Relaxed structures from a DFT study of SiHCl3 adsorbed on Si(111), with one CH3 on each top Si atom

They can include metastable forms and reference structures, such as a clean host or a free molecule. Learned potentials proposed many of the starting structures, and made any amorphous part.

A slab (C9Cl3H37Si55), relaxed in r2SCAN+rVV10 with the first 27 atoms held:
104
Lattice="11.531 0 0 -5.7655 9.9862 0 0 0 32" pbc="T T F"
H 1.919 1.111 5
H 5.762 1.111 5
H 9.606 1.111 5
H -0.003 4.44 5
H 3.841 4.44 5
H 7.684 4.44 5
H -1.925 7.769 5
H 1.919 7.769 5
H 5.762 7.769 5
Si 1.922 1.11 6.495
Si 5.766 1.11 6.495
Si 9.609 1.11 6.495
Si 0 4.438 6.495
Si 3.844 4.438 6.495
Si 7.687 4.438 6.495
Si -1.922 7.767 6.495
Si 1.922 7.767 6.495
Si 5.766 7.767 6.495
Si 0 0 7.28
Si 3.844 0 7.28
Si 7.687 0 7.28
Si -1.922 3.329 7.28
Si 1.922 3.329 7.28
Si 5.766 3.329 7.28
Si -3.844 6.657 7.28
Si 0 6.657 7.28
Si 3.844 6.657 7.28
Si 0 0 9.628
Si 3.844 0 9.628
Si 7.686 0.001 9.628
Si -1.922 3.328 9.629
Si 1.921 3.329 9.629
Si 5.765 3.327 9.628
Si -3.844 6.657 9.628
Si 0 6.657 9.629
Si 3.843 6.657 9.628
Si 0 2.219 10.415
Si 3.843 2.218 10.415
Si 7.687 2.219 10.415
Si -1.922 5.547 10.415
Si 1.922 5.547 10.415
Si 5.765 5.546 10.411
Si -3.842 8.877 10.411
Si 0 8.876 10.415
Si 3.842 8.877 10.411
Si -0.001 2.217 12.766
Si 3.842 2.216 12.766
Si 7.687 2.218 12.766
Si -1.922 5.546 12.765
Si 1.921 5.546 12.765
Si 5.765 5.543 12.759
Si -3.842 8.876 12.759
Si 0.001 8.875 12.766
Si 3.841 8.876 12.759
Si 5.766 7.764 13.537
Si 1.921 1.106 13.557
Si 5.766 1.108 13.556
Si 9.609 1.107 13.556
Si 0 4.436 13.556
Si 3.844 4.436 13.554
Si 7.687 4.438 13.556
Si -1.921 7.765 13.554
Si 1.924 7.765 13.556
C 5.766 7.764 15.439
C 1.923 1.099 15.463
C 5.766 1.109 15.463
C 9.611 1.105 15.462
C 0.002 4.438 15.462
C 3.845 4.44 15.46
C 7.682 4.441 15.462
C -1.923 7.766 15.46
C 1.931 7.771 15.463
H 2.528 0.277 15.849
H 6.667 4.325 15.848
H 4.248 5.377 15.848
H 6.401 6.967 15.829
H -2.936 7.647 15.849
H 4.758 7.612 15.829
H 2.341 8.707 15.847
H 6.139 8.712 15.83
H 6.372 0.289 15.853
H 10.217 0.285 15.852
H 0.911 0.982 15.857
H 4.754 0.994 15.854
H 8.599 0.99 15.854
H 2.331 2.032 15.857
H 6.174 2.043 15.852
H 10.019 2.039 15.854
H 0.607 3.618 15.853
H 4.456 3.625 15.853
H 8.287 3.623 15.857
H -1.011 4.325 15.854
H 2.834 4.321 15.852
H 0.41 5.372 15.851
H 8.083 5.376 15.856
H -1.315 6.948 15.852
H 2.539 6.955 15.857
H 0.92 7.659 15.859
H -1.521 8.702 15.852
Cl 5.678 5.756 18.639
Cl -4.051 8.547 18.663
Cl 4.16 8.711 18.67
Si 5.774 7.666 19.324
H 5.776 7.65 20.79

A slab (C9Cl3H37Si55), relaxed in r2SCAN+rVV10 with the first 27 atoms held:
104
Lattice="11.531 0 0 -5.7655 9.9862 0 0 0 32" pbc="T T F"
H 1.919 1.111 5
H 5.762 1.111 5
H 9.606 1.111 5
H -0.003 4.44 5
H 3.841 4.44 5
H 7.684 4.44 5
H -1.925 7.769 5
H 1.919 7.769 5
H 5.762 7.769 5
Si 1.922 1.11 6.495
Si 5.766 1.11 6.495
Si 9.609 1.11 6.495
Si 0 4.438 6.495
Si 3.844 4.438 6.495
Si 7.687 4.438 6.495
Si -1.922 7.767 6.495
Si 1.922 7.767 6.495
Si 5.766 7.767 6.495
Si 0 0 7.28
Si 3.844 0 7.28
Si 7.687 0 7.28
Si -1.922 3.329 7.28
Si 1.922 3.329 7.28
Si 5.766 3.329 7.28
Si -3.844 6.657 7.28
Si 0 6.657 7.28
Si 3.844 6.657 7.28
Si 0 0 9.629
Si 3.844 0.001 9.63
Si 7.688 0.001 9.629
Si -1.922 3.33 9.628
Si 1.923 3.329 9.629
Si 5.766 3.33 9.629
Si -3.844 6.659 9.629
Si 0.001 6.659 9.629
Si 3.844 6.658 9.628
Si 0.001 2.219 10.412
Si 3.845 2.219 10.416
Si 7.688 2.22 10.413
Si -1.921 5.549 10.412
Si 1.924 5.549 10.413
Si 5.766 5.549 10.414
Si -3.842 8.877 10.416
Si 0.001 8.877 10.416
Si 3.845 8.877 10.414
Si 0.002 2.219 12.76
Si 3.846 2.219 12.767
Si 7.689 2.219 12.762
Si -1.921 5.549 12.76
Si 1.925 5.549 12.762
Si 5.766 5.548 12.764
Si -3.842 8.877 12.767
Si 0.001 8.877 12.767
Si 3.845 8.876 12.764
Si 0.003 4.439 13.546
Si 1.923 1.111 13.557
Si 5.769 1.11 13.558
Si 9.612 1.109 13.55
Si 3.846 4.439 13.556
Si 7.689 4.439 13.55
Si -1.92 7.766 13.556
Si 1.924 7.767 13.556
Si 5.767 7.767 13.556
C 0.002 4.435 15.449
C 1.918 1.115 15.464
C 5.775 1.116 15.466
C 9.612 1.113 15.454
C 3.849 4.441 15.463
C 7.699 4.441 15.454
C -1.917 7.763 15.464
C 1.926 7.767 15.463
C 5.769 7.769 15.463
H 8.6 0.994 15.846
H 10.01 2.053 15.842
H 0.619 3.624 15.839
H 8.316 3.628 15.84
H -1.009 4.301 15.836
H 0.389 5.374 15.848
H 8.102 5.378 15.843
H -1.307 6.944 15.85
H 2.525 0.297 15.858
H 6.382 0.298 15.857
H 10.224 0.302 15.853
H 0.904 0.998 15.85
H 4.764 1.003 15.86
H 2.32 2.051 15.853
H 6.185 2.052 15.851
H 4.457 3.623 15.853
H 2.837 4.324 15.855
H 6.692 4.316 15.856
H 4.255 5.376 15.851
H 2.533 6.948 15.853
H 6.376 6.95 15.854
H -2.929 7.642 15.856
H 0.913 7.65 15.854
H 4.757 7.654 15.855
H -1.513 8.698 15.855
H 2.331 8.702 15.853
H 6.176 8.704 15.851
Cl 8.115 2.432 18.689
Cl -0.095 2.45 18.667
Cl -1.772 5.318 18.67
Si -1.757 3.402 19.345
H -1.747 3.406 20.811

A slab (C9Cl3H37Si55), relaxed in r2SCAN+rVV10 with the first 27 atoms held:
104
Lattice="11.531 0 0 -5.7655 9.9862 0 0 0 32" pbc="T T F"
H 1.919 1.111 5
H 5.762 1.111 5
H 9.606 1.111 5
H -0.003 4.44 5
H 3.841 4.44 5
H 7.684 4.44 5
H -1.925 7.769 5
H 1.919 7.769 5
H 5.762 7.769 5
Si 1.922 1.11 6.495
Si 5.766 1.11 6.495
Si 9.609 1.11 6.495
Si 0 4.438 6.495
Si 3.844 4.438 6.495
Si 7.687 4.438 6.495
Si -1.922 7.767 6.495
Si 1.922 7.767 6.495
Si 5.766 7.767 6.495
Si 0 0 7.28
Si 3.844 0 7.28
Si 7.687 0 7.28
Si -1.922 3.329 7.28
Si 1.922 3.329 7.28
Si 5.766 3.329 7.28
Si -3.844 6.657 7.28
Si 0 6.657 7.28
Si 3.844 6.657 7.28
Si -0.001 0.001 9.629
Si 3.842 -0.001 9.628
Si 7.687 0.001 9.629
Si -1.923 3.329 9.629
Si 1.921 3.329 9.628
Si 5.765 3.329 9.629
Si -3.844 6.659 9.629
Si -0.002 6.659 9.628
Si 3.843 6.659 9.628
Si 0 2.219 10.415
Si 3.843 2.218 10.41
Si 7.687 2.219 10.415
Si -1.922 5.548 10.415
Si 1.92 5.549 10.411
Si 5.766 5.549 10.412
Si -3.845 8.877 10.417
Si -0.001 8.878 10.416
Si 3.844 8.877 10.415
Si -0.001 2.219 12.765
Si 3.842 2.216 12.759
Si 7.687 2.219 12.765
Si -1.922 5.548 12.766
Si 5.768 5.549 12.76
Si 1.918 5.551 12.759
Si -3.846 8.875 12.768
Si -0.002 8.878 12.767
Si 3.843 8.876 12.766
Si 3.843 4.438 13.535
Si 1.921 1.109 13.555
Si 5.764 1.112 13.557
Si 9.609 1.109 13.557
Si 0.001 4.438 13.557
Si 7.688 4.438 13.555
Si -1.922 7.766 13.558
Si 1.921 7.768 13.555
Si 5.763 7.765 13.56
C 3.84 4.435 15.439
C 1.926 1.115 15.462
C 5.761 1.119 15.464
C 9.611 1.111 15.463
C 0.008 4.441 15.464
C 7.685 4.44 15.461
C -1.921 7.767 15.464
C 1.924 7.766 15.46
C 5.763 7.758 15.466
H 2.331 2.053 15.845
H 4.463 3.625 15.824
H 2.827 4.301 15.822
H 4.228 5.376 15.834
H 2.536 6.95 15.848
H 2.536 0.299 15.854
H 6.366 0.301 15.86
H 10.218 0.292 15.854
H 0.915 0.998 15.856
H 4.747 1.004 15.853
H 8.599 0.995 15.855
H 10.017 2.046 15.852
H 6.167 2.055 15.853
H 0.61 3.619 15.855
H 8.289 3.621 15.855
H -1.004 4.334 15.859
H 6.672 4.326 15.85
H 0.423 5.373 15.852
H 8.09 5.375 15.852
H -1.314 6.948 15.854
H 6.366 6.935 15.855
H 0.914 7.643 15.854
H 4.751 7.644 15.859
H -2.933 7.652 15.856
H -1.513 8.702 15.854
H 2.327 8.702 15.852
H 6.173 8.69 15.86
H 3.374 2.991 18.229
Cl 2.306 5.631 18.647
Cl 5.53 4.838 18.706
Si 3.648 4.163 19.067
Cl 3.484 3.645 21.022

A slab (C9Cl3H37Si55), relaxed in r2SCAN+rVV10 with the first 27 atoms held:
104
Lattice="11.531 0 0 -5.7655 9.9862 0 0 0 32" pbc="T T F"
H 1.919 1.111 5
H 5.762 1.111 5
H 9.606 1.111 5
H -0.003 4.44 5
H 3.841 4.44 5
H 7.684 4.44 5
H -1.925 7.769 5
H 1.919 7.769 5
H 5.762 7.769 5
Si 1.922 1.11 6.495
Si 5.766 1.11 6.495
Si 9.609 1.11 6.495
Si 0 4.438 6.495
Si 3.844 4.438 6.495
Si 7.687 4.438 6.495
Si -1.922 7.767 6.495
Si 1.922 7.767 6.495
Si 5.766 7.767 6.495
Si 0 0 7.28
Si 3.844 0 7.28
Si 7.687 0 7.28
Si -1.922 3.329 7.28
Si 1.922 3.329 7.28
Si 5.766 3.329 7.28
Si -3.844 6.657 7.28
Si 0 6.657 7.28
Si 3.844 6.657 7.28
Si 3.843 0 9.629
Si 7.687 0 9.629
Si 11.53 -0.001 9.628
Si -1.923 3.329 9.629
Si 1.922 3.329 9.629
Si 5.765 3.329 9.629
Si -3.845 6.659 9.628
Si 0 6.658 9.629
Si 3.845 6.658 9.628
Si 0 2.218 10.411
Si 3.844 2.219 10.415
Si 7.687 2.219 10.415
Si -1.923 5.549 10.411
Si 1.923 5.548 10.411
Si 5.766 5.548 10.416
Si -3.844 8.877 10.416
Si 0 8.877 10.415
Si 3.843 8.876 10.415
Si -0.001 2.214 12.76
Si 3.843 2.218 12.766
Si 7.687 2.218 12.765
Si -1.924 5.549 12.759
Si 1.925 5.548 12.759
Si 5.767 5.547 12.767
Si -3.845 8.878 12.768
Si 0 8.876 12.766
Si 3.842 8.874 12.766
Si 0.001 4.437 13.535
Si 1.921 1.111 13.56
Si 5.765 1.108 13.557
Si 9.609 1.107 13.554
Si 3.845 4.437 13.555
Si 7.69 4.436 13.558
Si -1.922 7.766 13.554
Si 1.921 7.764 13.558
Si 5.765 7.766 13.558
C -0.002 4.445 15.439
C 1.916 1.119 15.466
C 5.767 1.109 15.463
C 9.612 1.113 15.46
C 3.842 4.439 15.461
C 7.699 4.439 15.465
C -1.918 7.764 15.461
C 1.922 7.76 15.465
C 5.766 7.768 15.464
H 10.019 2.049 15.845
H 0.615 3.639 15.838
H -1.016 4.316 15.823
H 2.83 4.319 15.85
H 0.391 5.39 15.819
H -1.307 6.945 15.846
H 2.519 0.299 15.863
H 6.374 0.29 15.853
H 10.221 0.297 15.854
H 0.902 1.009 15.856
H 4.755 0.994 15.855
H 8.601 1 15.854
H 6.174 2.044 15.853
H 2.324 2.054 15.856
H 4.451 3.622 15.854
H 8.306 3.621 15.856
H 6.688 4.325 15.861
H 4.243 5.376 15.852
H 8.106 5.376 15.851
H 2.521 6.935 15.855
H 6.372 6.948 15.855
H -2.929 7.644 15.855
H 0.909 7.652 15.856
H 4.754 7.652 15.855
H -1.514 8.699 15.853
H 2.336 8.691 15.857
H 6.173 8.703 15.854
H -1.039 5.628 18.201
Cl -0.666 2.818 18.706
Cl 1.752 5.094 18.668
Si -0.216 4.769 19.058
Cl -0.595 5.202 21.004
